Relaxed crystal structures

Cu2BeSiTe4 (I-4), relaxed in HSEsol:
{"group": "I-4", "cell": {"a": 5.854, "c": 11.393}, "sites": [["Cu", "2a", 0, 0, 0], ["Cu", "2c", 0, 0.5, 0.25], ["Be", "2d", 0, 0.5, 0.75], ["Si", "2b", 0, 0, 0.5], ["Te", "8g", 0.2614, 0.2439, 0.1295]]}

Cu2BeSiTe4 (I-42m), relaxed in HSEsol:
{"group": "I-42m", "cell": {"a": 5.741, "c": 11.866}, "sites": [["Cu", "4d", 0, 0.5, 0.25], ["Be", "2a", 0, 0, 0], ["Si", "2b", 0, 0, 0.5], ["Te", "8i", 0.2447, 0.2447, 0.1231]]}
